Relaxed surfaces of RhZr2Te6 (P-3m1)

Miller indices refer to the conventional cell with roughly a = 4.0 Å, c = 38.4 Å. A slab's termination, or an adsorbate's site, needn't be the most stable one. Unless it was free, the lattice is the bulk crystal's, which may come from another functional.

A (0001) slab (2 Rh, 12 Te and 4 Zr atoms), relaxed in r2SCAN:
18
Lattice="3.9971 0 0 -1.9986 3.4616 0 0 0 50.1582" pbc="T T F"
Te 1.999 1.154 7.502
Zr 0 0 9.274
Te 0 2.308 11.046
Te 1.999 1.154 14.455
Zr 0 0 16.215
Te 0 2.308 17.999
Te 1.999 1.154 21.076
Rh 0 0 22.373
Te 0 2.308 23.727
Te 1.999 1.154 26.431
Rh 0 0 27.785
Te 0 2.308 29.083
Te 1.999 1.154 32.159
Zr 0 0 33.943
Te 0 2.308 35.703
Te 1.999 1.154 39.112
Zr 0 0 40.884
Te 0 2.308 42.657
